Relaxed structures from a DFT study of interstitial Ti in Si3N4 (P63/m)

They can include metastable forms and reference structures, such as a clean host or a free molecule. Learned potentials proposed many of the starting structures, and made any amorphous part.

A periodic cell (N96Si72Ti, charge +2, net moment 2 μB), relaxed in HSE06:
169
Lattice="0 -13.173 0 11.4082 -6.5865 0 -3.8027 6.5865 11.6245" pbc="T T T"
Ti 0 0 0
N 8.642 -15.371 0.721
Si 5.411 -14.693 0.727
Si 10.019 -14.314 0.727
N 5.184 -12.973 0.721
N 1.306 -11.307 0.715
N 8.99 -11.177 0.721
Si 7.387 -10.513 0.727
Si -0.234 -10.443 0.75
N 0.002 -8.763 0.719
N 4.813 -8.753 0.728
N 7.588 -8.79 0.719
Si 9.161 -8.155 0.75
Si 1.603 -8.095 0.729
Si 6.209 -7.738 0.729
N 1.422 -6.379 0.728
N 9.139 -6.39 0.715
N 5.174 -4.629 0.728
Si 3.597 -3.928 0.729
N 3.819 -2.207 0.719
N 0.964 -2.064 0.715
Si 2.482 -1.162 0.75
N 10.393 -17.584 2.187
Si 7.822 -15.854 2.177
N 6.24 -15.145 2.175
N 2.393 -13.383 2.187
N 9.996 -13.371 2.175
Si 5.176 -12.021 2.177
Si 2.216 -11.657 2.202
Si 9.819 -11.646 2.177
N 3.792 -10.975 2.161
N 6.582 -11.005 2.174
Si 4.009 -9.257 2.183
N 2.416 -8.574 2.178
N 10.031 -8.554 2.187
N 6.217 -6.795 2.178
Si 1.387 -5.43 2.183
Si 8.988 -5.426 2.202
Si 6.013 -5.073 2.183
N 0.008 -4.383 2.161
N 2.776 -4.392 2.177
N 7.609 -4.402 2.161
Si 0.205 -2.677 2.202
N 8.63 -15.356 3.625
Si 5.4 -14.693 3.63
Si 10.025 -14.324 3.63
N 5.203 -12.969 3.625
N 1.369 -11.209 3.636
N 8.984 -11.195 3.625
Si 7.393 -10.503 3.63
N -0.002 -8.779 3.627
N 4.819 -8.761 3.629
N 7.604 -8.787 3.627
Si 1.59 -8.105 3.636
Si 6.224 -7.744 3.636
N 1.412 -6.38 3.629
N 9.023 -6.384 3.636
N 5.178 -4.62 3.629
Si 3.595 -3.911 3.636
N 1.017 -2.167 3.636
N 3.807 -2.196 3.627
Si -0.21 -10.49 3.652
Si 9.19 -8.111 3.652
Si 2.429 -1.16 3.652
Si 5.18 -12.019 5.078
Si 2.211 -11.653 5.095
N 3.801 -10.977 5.08
N 6.586 -11.001 5.08
Si 4.012 -9.26 5.086
N 2.425 -8.558 5.085
N -1.411 -6.789 5.08
N 6.199 -6.794 5.085
Si 1.383 -5.431 5.086
Si 8.986 -5.432 5.095
Si -1.59 -5.064 5.078
Si 6.014 -5.07 5.086
N 0.002 -4.39 5.08
N 2.785 -4.408 5.085
N 7.606 -4.394 5.08
Si 0.211 -2.675 5.095
Si 7.818 -2.678 5.078
N -1.375 -1.973 5.093
N 6.235 -1.97 5.08
N 2.396 -0.205 5.093
N -1.021 2.177 5.093
N 8.627 -15.35 6.531
N 5.21 -12.969 6.531
N 1.371 -11.204 6.544
N 8.981 -11.201 6.531
Si -0.212 -10.496 6.545
Si 7.395 -10.498 6.528
N 0 -8.78 6.544
N 4.821 -8.765 6.538
N 7.604 -8.784 6.544
Si 1.592 -8.104 6.538
Si 9.196 -8.11 6.545
Si -1.38 -7.742 6.528
Si 6.223 -7.743 6.538
N 1.407 -6.379 6.538
N 9.017 -6.384 6.544
N 5.181 -4.616 6.538
Si 3.594 -3.914 6.538
N 1.02 -2.172 6.544
N 3.805 -2.197 6.544
Si 5.395 -1.521 6.528
Si 2.426 -1.155 6.545
Si 5.176 -12.014 7.971
N 3.799 -10.978 7.996
N 6.589 -11.007 7.988
Si 4.011 -9.262 7.987
N 2.428 -8.554 7.994
N -1.417 -6.79 7.988
N 6.194 -6.794 7.994
Si 1.382 -5.429 7.987
Si -1.584 -5.063 7.971
Si 6.016 -5.069 7.987
N 0.002 -4.387 7.996
N 2.787 -4.413 7.994
N 7.608 -4.395 7.996
Si 0.213 -2.67 7.993
Si 7.816 -2.684 7.971
N -1.378 -1.979 7.999
N 6.237 -1.965 7.988
N 2.403 -0.205 7.999
Si -2.419 1.15 7.993
Si 2.206 1.519 7.993
N -1.024 2.183 7.999
Si 7.401 -10.497 9.421
N 4.83 -8.782 9.446
Si 1.593 -8.101 9.44
Si -1.382 -7.748 9.421
Si 6.219 -7.743 9.44
N 1.389 -6.379 9.446
N -2.425 -4.619 9.437
N 5.19 -4.6 9.446
Si 3.597 -3.916 9.44
N 1.024 -2.168 9.449
Si -2.213 -1.528 9.446
Si 5.39 -1.516 9.421
Si 2.43 -1.153 9.446
N -2.39 0.197 9.449
N 5.213 0.209 9.437
N 1.366 1.971 9.449
Si -0.216 2.68 9.446
N -2.787 4.41 9.437
N -0.003 -8.771 9.462
N 7.598 -8.791 9.462
N 3.814 -2.198 9.462
Si 5.124 -12.012 10.874
N 6.642 -11.11 10.908
N 3.787 -10.966 10.905
Si 4.009 -9.246 10.895
N 2.432 -8.545 10.895
N -1.533 -6.784 10.908
N 6.184 -6.795 10.895
Si 1.397 -5.436 10.895
Si 6.003 -5.079 10.895
Si -1.555 -5.018 10.874
N 0.018 -4.383 10.905
N 2.793 -4.421 10.895
N 7.604 -4.411 10.905
Si 0.219 -2.66 10.897
Si 7.84 -2.731 10.874
N -1.384 -1.997 10.902
N 6.3 -1.867 10.908
N 2.422 -0.201 10.903
Si -2.413 1.14 10.897
Si 2.195 1.519 10.897
N -1.036 2.197 10.902

A periodic cell (N96Si72Ti, net moment 2 μB), relaxed in HSE06:
169
Lattice="0 -13.173 0 11.4082 -6.5865 0 -3.8027 6.5865 11.6245" pbc="T T T"
Ti 0 0 0
N 8.63 -15.361 0.72
Si 5.378 -14.697 0.721
Si 10.023 -14.328 0.724
N 5.209 -12.968 0.718
N 1.352 -11.264 0.733
N 8.984 -11.195 0.719
Si -0.217 -10.486 0.746
Si 7.393 -10.502 0.723
N 0.003 -8.776 0.731
N 4.82 -8.761 0.729
N 7.603 -8.785 0.725
Si 1.594 -8.1 0.73
Si 6.222 -7.742 0.729
N 1.415 -6.378 0.728
N 5.18 -4.602 0.725
Si 3.591 -3.891 0.727
N 3.772 -2.17 0.722
N 0.962 -2.128 0.729
Si 2.381 -1.099 0.75
Si 9.197 -8.13 0.757
N 9.077 -6.391 0.759
N 10.369 -17.546 2.202
Si 7.815 -15.854 2.173
N 6.227 -15.149 2.169
N 2.468 -13.369 2.232
N 9.995 -13.375 2.171
Si 5.178 -12.02 2.173
Si 2.216 -11.662 2.205
Si 9.819 -11.648 2.174
N 3.801 -10.972 2.178
N 6.584 -10.999 2.173
Si 4.013 -9.26 2.181
N 2.424 -8.561 2.18
N 10.006 -8.61 2.212
N 6.198 -6.792 2.178
Si 1.388 -5.429 2.181
Si 8.992 -5.43 2.207
Si 6.011 -5.066 2.178
N 0.006 -4.393 2.179
N 2.784 -4.4 2.178
N 7.605 -4.398 2.181
Si 0.201 -2.675 2.2
N 8.62 -15.345 3.624
Si 5.399 -14.694 3.626
Si 10.024 -14.325 3.624
N 5.225 -12.969 3.623
N 1.369 -11.202 3.646
N 8.977 -11.206 3.625
Si -0.214 -10.488 3.649
Si 7.392 -10.499 3.626
N 0 -8.774 3.637
N 4.817 -8.757 3.632
N 7.597 -8.782 3.638
Si 1.592 -8.105 3.635
Si 6.221 -7.739 3.634
N 1.418 -6.379 3.631
N 5.176 -4.624 3.632
Si 3.595 -3.914 3.636
N 1.021 -2.168 3.642
N 3.812 -2.204 3.646
Si 9.188 -8.113 3.653
N 9.026 -6.385 3.655
Si 2.439 -1.159 3.656
Si 5.184 -12.019 5.072
Si 2.21 -11.655 5.096
N 3.802 -10.979 5.079
N 6.585 -10.996 5.078
Si 4.013 -9.263 5.085
N 2.428 -8.557 5.086
N -1.41 -6.79 5.073
N 6.197 -6.792 5.087
Si 1.381 -5.431 5.085
Si 8.989 -5.432 5.101
Si -1.592 -5.065 5.074
Si 6.015 -5.067 5.085
N 0.001 -4.391 5.081
N 2.784 -4.412 5.087
N 7.607 -4.393 5.084
Si 0.211 -2.674 5.094
Si 7.817 -2.677 5.076
N -1.376 -1.975 5.1
N 6.233 -1.973 5.078
N 2.396 -0.206 5.105
N -1.021 2.181 5.099
N 8.627 -15.355 6.525
N 5.21 -12.968 6.518
N 1.373 -11.201 6.546
N 8.982 -11.199 6.523
Si -0.211 -10.497 6.548
Si 7.395 -10.5 6.53
N -0.001 -8.781 6.539
N 4.822 -8.762 6.536
N 7.605 -8.783 6.543
Si 1.591 -8.106 6.538
Si 9.198 -8.109 6.549
Si -1.383 -7.742 6.522
Si 6.225 -7.743 6.538
N 1.409 -6.382 6.536
N 5.178 -4.617 6.537
Si 3.593 -3.911 6.539
N 1.021 -2.178 6.545
N 3.804 -2.195 6.545
Si 5.396 -1.519 6.527
N 9.016 -6.384 6.55
Si 2.422 -1.155 6.551
Si 5.167 -12.015 7.967
N 3.794 -10.97 7.977
N 6.585 -11.006 7.981
Si 4.011 -9.26 7.988
N 2.43 -8.549 7.991
N -1.42 -6.789 7.969
N 6.188 -6.795 7.992
Si 1.385 -5.434 7.989
Si -1.582 -5.061 7.971
Si 6.014 -5.069 7.988
N 0.009 -4.392 7.986
N 2.789 -4.417 7.991
N 7.606 -4.4 7.986
Si 0.214 -2.675 7.997
Si 7.82 -2.686 7.974
N -1.371 -1.968 7.999
N 6.237 -1.972 7.977
N 2.381 -0.205 8
Si -2.418 1.152 8
Si 2.207 1.521 7.998
N -1.014 2.172 8
Si 7.405 -10.498 9.424
N 0.001 -8.776 9.442
N 4.822 -8.774 9.445
N 7.6 -8.781 9.444
Si 1.595 -8.108 9.445
Si -1.386 -7.744 9.416
Si 6.218 -7.745 9.443
N 1.408 -6.382 9.445
N -2.4 -4.563 9.411
N 5.182 -4.612 9.444
Si 3.593 -3.914 9.442
N 3.805 -2.202 9.445
Si -2.213 -1.526 9.449
Si 5.39 -1.511 9.419
N 5.138 0.195 9.391
N -2.763 4.372 9.422
N 1.022 -2.175 9.451
Si 2.428 -1.153 9.451
N -2.389 0.201 9.452
N 1.379 1.976 9.454
Si -0.209 2.68 9.451
Si 5.226 -12.075 10.874
N 3.834 -11.004 10.901
N 6.644 -11.045 10.894
Si 4.015 -9.283 10.897
N 2.426 -8.572 10.898
N -1.471 -6.783 10.865
N 6.191 -6.796 10.895
Si 1.384 -5.431 10.895
Si 6.012 -5.074 10.894
Si -1.591 -5.043 10.866
N 0.003 -4.389 10.899
N 2.786 -4.413 10.895
N 7.603 -4.398 10.893
Si 0.213 -2.672 10.9
Si 7.823 -2.688 10.878
N -1.378 -1.979 10.904
N 6.254 -1.91 10.89
N 2.397 -0.206 10.905
Si -2.417 1.155 10.899
Si 2.228 1.523 10.902
N -1.024 2.187 10.903

A periodic cell (N96Si72Ti, net moment 2 μB), relaxed in HSE06:
169
Lattice="0 -13.173 0 11.4082 -6.5865 0 -3.8027 6.5865 11.6245" pbc="T T T"
Si 5.403 -14.695 0.733
N 5.214 -12.97 0.736
N 1.379 -11.205 0.735
N 8.983 -11.192 0.74
Si -0.205 -10.495 0.738
Si 7.394 -10.499 0.731
N 0.004 -8.779 0.729
N 4.832 -8.77 0.719
N 7.607 -8.784 0.728
Si 1.596 -8.104 0.719
Si 9.2 -8.114 0.735
Si 6.229 -7.74 0.715
N 1.428 -6.378 0.725
N 9.023 -6.386 0.733
N 5.193 -4.612 0.715
Si 3.604 -3.912 0.726
N 1.029 -2.162 0.738
N 3.812 -2.196 0.731
Si 2.437 -1.151 0.737
N 8.63 -15.32 0.829
Si 10.04 -14.309 0.755
N 10.399 -17.588 2.187
Si 7.813 -15.839 2.237
N 6.223 -15.148 2.195
N 2.406 -13.373 2.189
N 10.015 -13.363 2.209
Si 5.185 -12.019 2.187
Si 2.219 -11.648 2.188
Si 9.82 -11.643 2.194
N 3.809 -10.971 2.189
N 6.585 -10.995 2.185
Si 4.018 -9.254 2.167
N 2.427 -8.559 2.169
N 10.037 -8.56 2.186
N 6.205 -6.782 2.158
Si 1.384 -5.428 2.173
Si 8.994 -5.43 2.182
Si 6.021 -5.059 2.172
N 0.005 -4.383 2.178
N 2.792 -4.413 2.178
N 7.613 -4.386 2.194
Si 0.217 -2.669 2.181
Si 5.387 -14.699 3.642
Si 10.027 -14.322 3.648
N 5.214 -12.968 3.643
N 1.388 -11.199 3.644
N 8.968 -11.199 3.644
Si -0.204 -10.503 3.639
Si 7.389 -10.486 3.634
N -0.008 -8.784 3.63
N 7.605 -8.774 3.628
N 4.818 -8.724 3.606
Si 1.578 -8.104 3.61
Si 9.199 -8.104 3.632
Si 6.237 -7.718 3.614
N 1.4 -6.38 3.622
N 9.027 -6.382 3.63
N 5.181 -4.613 3.627
Si 3.59 -3.919 3.636
N 1.023 -2.173 3.634
N 3.796 -2.201 3.643
Si 2.425 -1.15 3.641
N 8.625 -15.335 3.671
N 6.306 -6.738 5.044
Si 5.191 -12.02 5.096
Si 2.227 -11.643 5.103
N 6.571 -10.965 5.092
N 3.824 -10.943 5.112
Si 4 -9.209 5.053
N 2.39 -8.562 5.067
N -1.421 -6.791 5.1
Si 1.354 -5.435 5.075
Si 8.989 -5.437 5.082
Si -1.615 -5.072 5.096
Si 6.04 -5.03 5.075
N -0.026 -4.396 5.073
N 2.78 -4.438 5.088
N 7.63 -4.375 5.098
Si 0.204 -2.689 5.071
Si 7.823 -2.668 5.108
N -1.371 -1.971 5.081
N 6.224 -2.016 5.077
N 2.411 -0.203 5.098
N -1.018 2.164 5.082
N 4.792 -8.488 6.418
N 5.319 -13.026 6.511
N 1.358 -11.224 6.542
Si -0.221 -10.524 6.538
Si 7.377 -10.492 6.545
N -0.044 -8.808 6.53
N 7.639 -8.791 6.534
Si 1.517 -8.126 6.506
Si 9.231 -8.105 6.54
Si -1.398 -7.737 6.55
Si 6.343 -7.682 6.494
N 1.304 -6.387 6.523
N 9.025 -6.384 6.539
N 5.205 -4.588 6.539
Si 3.586 -3.929 6.542
N 1.018 -2.226 6.515
N 3.802 -2.214 6.536
Si 5.405 -1.575 6.534
Si 2.405 -1.196 6.53
N 8.607 -15.329 6.559
N 8.941 -11.23 6.559
Si 3.825 -7.177 7.48
N 3.764 -11.322 7.95
N 2.449 -8.478 7.93
Si 5.198 -12.159 7.993
N 6.461 -10.899 8.003
N -1.404 -6.798 8.004
N 6.323 -6.773 7.995
Si 1.347 -5.431 7.986
Si -1.612 -5.079 8.004
Si 6.042 -5.044 7.997
N -0.029 -4.399 7.995
N 2.735 -4.371 7.991
N 7.63 -4.382 8.004
Si 0.226 -2.692 7.988
Si 7.827 -2.671 8.011
N -1.341 -1.959 7.987
N 6.224 -2.015 8.005
N 2.262 -0.313 7.991
Si -2.413 1.149 7.997
Si 2.161 1.408 7.984
N -1.014 2.167 7.997
Ti 4.365 -9.526 8.141
N 0.026 -8.791 9.437
N 7.669 -8.772 9.443
Si 1.616 -8.11 9.438
N 1.414 -6.382 9.443
N -2.464 -4.639 9.444
N 5.181 -4.629 9.449
Si 3.584 -3.929 9.445
Si -2.162 -1.513 9.444
N 1.378 1.951 9.437
Si -0.198 2.666 9.446
Si 7.376 -10.467 9.464
Si -1.359 -7.747 9.453
Si 6.32 -7.698 9.511
N 1.019 -2.23 9.459
N 3.804 -2.216 9.455
Si 5.404 -1.571 9.467
Si 2.404 -1.2 9.45
N 5.301 0.15 9.478
N -2.367 0.207 9.451
N -2.772 4.423 9.457
N 5.009 -8.72 9.746
Si 5.206 -12.029 10.902
N 3.827 -10.973 10.892
N 6.602 -11.005 10.915
N 2.447 -8.554 10.907
N -1.397 -6.798 10.904
Si 1.379 -5.44 10.904
Si -1.606 -5.077 10.901
Si 6.038 -5.035 10.918
N -0.012 -4.411 10.903
N 2.784 -4.424 10.904
N 7.63 -4.371 10.899
Si 0.213 -2.7 10.905
Si 7.837 -2.665 10.911
N -1.356 -1.972 10.903
N 6.235 -2.009 10.921
N 2.402 -0.213 10.882
Si -2.412 1.159 10.901
Si 2.23 1.518 10.884
N -1.009 2.182 10.9
Si 4.049 -9.246 11.005
N 6.3 -6.733 10.954

A periodic cell (N96Si72Ti, charge -1, net moment 1 μB), relaxed in HSE06:
169
Lattice="0 -13.173 0 11.4082 -6.5865 0 -3.8027 6.5865 11.6245" pbc="T T T"
N 8.626 -15.353 0.7
Si 5.395 -14.691 0.708
Si 10.025 -14.329 0.708
N 5.207 -12.967 0.701
N 1.376 -11.2 0.741
N 8.983 -11.201 0.701
Si -0.21 -10.5 0.743
Si 7.397 -10.5 0.709
N 0 -8.783 0.729
N 4.823 -8.761 0.723
N 7.606 -8.782 0.729
Si 1.591 -8.107 0.727
Si 9.198 -8.105 0.743
Si 6.226 -7.742 0.727
N 1.41 -6.383 0.723
N 9.01 -6.382 0.741
N 5.176 -4.617 0.723
Si 3.592 -3.911 0.727
N 1.021 -2.178 0.742
N 3.803 -2.195 0.73
Si 2.421 -1.155 0.744
N 10.399 -17.599 2.191
Si 7.82 -15.863 2.152
N 6.238 -15.144 2.15
N 2.378 -13.38 2.192
N 9.997 -13.373 2.15
Si 5.169 -12.014 2.153
Si 2.209 -11.653 2.192
Si 9.828 -11.643 2.153
N 3.795 -10.968 2.164
N 6.582 -11.002 2.151
Si 4.014 -9.257 2.176
N 2.433 -8.546 2.178
N 10.041 -8.542 2.191
N 6.185 -6.793 2.178
Si 1.384 -5.434 2.176
Si 8.987 -5.434 2.192
Si 6.01 -5.068 2.176
N 0.012 -4.389 2.165
N 2.791 -4.42 2.178
N 7.601 -4.403 2.164
Si 0.212 -2.673 2.192
N 8.676 -15.416 3.572
Si 5.389 -14.686 3.597
Si 10.025 -14.337 3.597
N 5.13 -12.977 3.573
N 1.379 -11.201 3.645
N 9.013 -11.127 3.574
Si -0.209 -10.495 3.642
Si 7.405 -10.497 3.598
N 0.01 -8.781 3.621
N 4.821 -8.764 3.632
N 7.6 -8.775 3.622
Si 1.595 -8.106 3.633
Si 9.194 -8.107 3.642
Si 6.222 -7.739 3.633
N 1.409 -6.379 3.632
N 9.011 -6.378 3.645
N 5.18 -4.616 3.632
Si 3.591 -3.915 3.633
N 1.018 -2.18 3.645
N 3.799 -2.204 3.622
Si 2.424 -1.158 3.643
Si 7.837 -15.783 5.056
Si 5.227 -12.066 5.057
Si 2.228 -11.653 5.092
N 3.828 -10.998 5.081
N 6.63 -11.03 5.053
Si 4.014 -9.28 5.082
N 2.426 -8.567 5.085
N -1.454 -6.814 5.051
N 6.207 -6.788 5.084
Si 1.364 -5.422 5.082
Si 8.978 -5.416 5.092
Si -1.654 -5.082 5.056
Si 6.031 -5.055 5.082
N -0.03 -4.402 5.082
N 2.776 -4.404 5.085
N 7.612 -4.357 5.081
Si 0.202 -2.689 5.093
N -1.378 -1.971 5.095
N 6.236 -1.919 5.051
N 2.397 -0.209 5.095
N -1.016 2.179 5.095
Ti 7.607 -13.177 5.812
N 1.377 -11.191 6.539
Si -0.211 -10.478 6.541
N -0.026 -8.76 6.542
N 4.82 -8.766 6.528
N 7.6 -8.814 6.542
Si 1.574 -8.106 6.531
Si 9.181 -8.116 6.541
Si 6.233 -7.756 6.531
N 1.407 -6.378 6.529
N 9.004 -6.384 6.539
N 5.182 -4.616 6.529
Si 3.601 -3.897 6.532
N 1.028 -2.182 6.539
N 3.835 -2.184 6.542
Si 2.44 -1.164 6.542
N 8.583 -15.32 6.573
N 5.259 -12.946 6.571
N 8.974 -11.256 6.571
Si 7.376 -10.559 6.567
Si -1.427 -7.692 6.568
Si 5.46 -1.506 6.567
Si 5.187 -12.009 8.026
N 3.794 -10.979 8.002
N 6.538 -10.932 8.049
Si 4.012 -9.264 7.981
N 2.424 -8.558 7.978
N 6.2 -6.795 7.978
Si 1.379 -5.429 7.981
Si -1.585 -5.075 8.026
Si 6.017 -5.066 7.982
N 0.003 -4.382 8.001
N 2.785 -4.406 7.979
N 7.611 -4.399 8.004
Si 0.212 -2.671 7.991
Si 7.807 -2.677 8.027
N -1.376 -1.97 7.991
N 2.395 -0.207 7.992
Si -2.419 1.152 7.991
Si 2.208 1.519 7.991
N -1.018 2.177 7.992
N -1.325 -6.782 8.052
N 6.198 -2.048 8.051
N 4.813 -8.748 9.432
Si 1.594 -8.106 9.432
Si 6.224 -7.74 9.432
N 1.426 -6.38 9.432
N 5.17 -4.631 9.433
Si 3.591 -3.914 9.433
N 1.013 -2.166 9.446
Si -2.207 -1.518 9.447
Si 2.419 -1.153 9.447
N -2.382 0.206 9.446
N 1.37 1.959 9.446
Si -0.211 2.671 9.447
Si 7.392 -10.484 9.47
N 0.009 -8.792 9.46
N 7.61 -8.771 9.459
Si -1.365 -7.746 9.472
N -2.434 -4.616 9.473
N 3.791 -2.198 9.46
Si 5.384 -1.531 9.471
N 5.214 0.199 9.472
N -2.779 4.415 9.474
Si 5.186 -12.018 10.915
N 3.803 -10.977 10.894
N 6.585 -10.993 10.922
Si 4.013 -9.26 10.88
N 2.427 -8.56 10.882
N -1.403 -6.793 10.924
N 6.201 -6.792 10.882
Si 1.382 -5.431 10.881
Si -1.592 -5.069 10.916
Si 6.014 -5.069 10.881
N 0 -4.391 10.894
N 2.782 -4.409 10.883
N 7.605 -4.391 10.895
Si 0.211 -2.676 10.897
Si 7.815 -2.673 10.916
N -1.373 -1.97 10.901
N 6.228 -1.973 10.923
N 2.393 -0.204 10.901
Si -2.423 1.156 10.897
Si 2.213 1.521 10.897
N -1.019 2.174 10.901

A periodic cell (N96Si72Ti, charge -1, net moment 1 μB), relaxed in HSE06:
169
Lattice="0 -13.173 0 11.4082 -6.5865 0 -3.8027 6.5865 11.6245" pbc="T T T"
Ti 5.478 -15.21 0.515
N 1.387 -11.201 0.724
N 9.006 -11.125 0.735
Si -0.202 -10.497 0.726
Si 7.383 -10.481 0.74
N 0.063 -8.792 0.721
N 4.829 -8.765 0.715
N 7.59 -8.764 0.726
Si 1.632 -8.105 0.708
Si 9.19 -8.122 0.735
Si 6.216 -7.723 0.715
N 1.393 -6.389 0.717
N 9.045 -6.4 0.737
N 5.205 -4.471 0.728
Si 3.497 -3.954 0.726
N 3.553 -2.297 0.746
N 0.892 -2.118 0.727
Si 2.343 -1.166 0.727
N 8.817 -15.511 0.781
Si 10.095 -14.344 0.75
N 5.286 -12.955 0.768
Si 7.123 -13.583 1.057
N 10.418 -17.611 2.185
Si 7.942 -15.912 2.232
N 2.376 -13.371 2.175
N 10.079 -13.377 2.199
Si 5.17 -11.988 2.192
Si 2.207 -11.653 2.178
Si 9.806 -11.656 2.182
N 3.788 -10.963 2.191
N 6.53 -10.887 2.202
Si 4.035 -9.258 2.177
N 10.004 -8.571 2.204
N 2.466 -8.529 2.159
N 6.164 -6.774 2.169
Si 1.352 -5.453 2.182
Si 9.016 -5.455 2.183
Si 6.025 -5.045 2.178
N 2.79 -4.5 2.205
N -0.008 -4.39 2.185
N 7.629 -4.424 2.212
Si 0.183 -2.672 2.186
N 6.46 -15.006 2.298
Si 5.452 -14.654 3.649
N 1.385 -11.202 3.636
N 8.961 -11.206 3.633
Si -0.199 -10.503 3.635
Si 7.381 -10.472 3.643
N 0.038 -8.792 3.618
N 4.829 -8.753 3.636
Si 1.615 -8.104 3.598
Si 9.191 -8.104 3.648
Si 6.218 -7.723 3.632
N 1.386 -6.389 3.636
N 9.023 -6.384 3.642
N 5.2 -4.593 3.634
Si 3.605 -3.908 3.622
N 1.038 -2.18 3.623
N 3.854 -2.191 3.611
Si 2.453 -1.158 3.612
N 8.738 -15.417 3.695
Si 10.079 -14.331 3.65
N 5.203 -12.937 3.652
N 7.6 -8.758 3.654
N 2.448 -8.544 5.036
Si 5.183 -12.004 5.104
Si 2.219 -11.657 5.081
N 3.804 -10.967 5.1
N 6.586 -10.984 5.1
Si 4.026 -9.253 5.091
N -1.403 -6.785 5.096
N 6.194 -6.782 5.09
Si 1.376 -5.418 5.07
Si 8.992 -5.429 5.087
Si -1.597 -5.061 5.083
Si 6.024 -5.056 5.092
N -0.005 -4.38 5.073
N 2.789 -4.404 5.076
N 7.614 -4.385 5.102
Si 0.222 -2.668 5.077
Si 7.842 -2.67 5.109
N -1.366 -1.968 5.089
N 6.263 -1.943 5.117
N 2.411 -0.211 5.074
N -1.006 2.161 5.083
N 1.373 -11.213 6.528
N 8.983 -11.197 6.54
Si -0.208 -10.501 6.532
N 0 -8.78 6.5
N 4.832 -8.762 6.547
N 7.612 -8.778 6.547
Si 1.588 -8.089 6.453
Si 9.203 -8.107 6.538
Si -1.379 -7.739 6.546
Si 6.227 -7.739 6.545
N 1.396 -6.366 6.513
N 9.008 -6.386 6.532
N 5.178 -4.617 6.542
Si 3.595 -3.911 6.534
N 1.031 -2.176 6.531
N 3.814 -2.197 6.53
Si 2.436 -1.156 6.529
N 8.631 -15.348 6.569
N 5.207 -12.957 6.555
Si 7.395 -10.493 6.55
Si 5.402 -1.509 6.551
N 2.425 -8.532 7.855
Si 5.174 -12.005 8.009
N 3.793 -10.963 8.013
N 6.59 -10.999 8.001
Si 4.001 -9.237 8.016
N -1.416 -6.789 7.996
N 6.208 -6.789 7.998
Si 1.388 -5.44 7.985
Si -1.585 -5.064 7.991
Si 6.009 -5.07 7.999
N 0.009 -4.394 7.985
N 2.787 -4.413 7.987
N 7.598 -4.392 7.994
Si 0.223 -2.678 7.984
Si 7.806 -2.677 8.006
N -1.361 -1.97 7.983
N 6.22 -1.975 8.002
N 2.41 -0.21 7.978
Si -2.435 1.148 7.982
Si 2.207 1.513 7.983
N -1.032 2.162 7.971
Si 1.543 -8.151 9.284
N -0.055 -8.805 9.376
Si -1.41 -7.749 9.447
N 1.421 -6.409 9.431
N -2.413 -4.605 9.44
Si 3.586 -3.91 9.447
N 1.028 -2.182 9.437
N 3.785 -2.191 9.444
Si -2.201 -1.529 9.435
Si 5.375 -1.519 9.446
Si 2.413 -1.136 9.447
N -2.419 0.189 9.426
N 5.215 0.203 9.45
N 1.332 1.889 9.415
Si -0.225 2.642 9.431
Si 7.403 -10.501 9.451
N 7.62 -8.786 9.45
N 4.845 -8.743 9.46
Si 6.237 -7.742 9.458
N 5.168 -4.625 9.451
N -2.816 4.413 9.461
N 2.388 -8.971 10.435
Si 5.207 -12.029 10.911
N 3.851 -10.998 10.932
N 6.623 -11.028 10.898
Si 3.993 -9.237 10.935
N -1.434 -6.797 10.894
N 6.214 -6.794 10.923
Si 1.389 -5.466 10.908
Si -1.589 -5.075 10.896
Si 6.003 -5.066 10.912
N 0.011 -4.414 10.896
N 2.785 -4.415 10.9
N 7.594 -4.396 10.892
Si 0.229 -2.694 10.89
Si 7.771 -2.675 10.902
N -1.344 -1.967 10.879
N 6.188 -1.988 10.891
N 2.372 -0.173 10.901
Si -2.452 1.132 10.881
Si 2.238 1.583 10.874
N -1.026 2.096 10.872
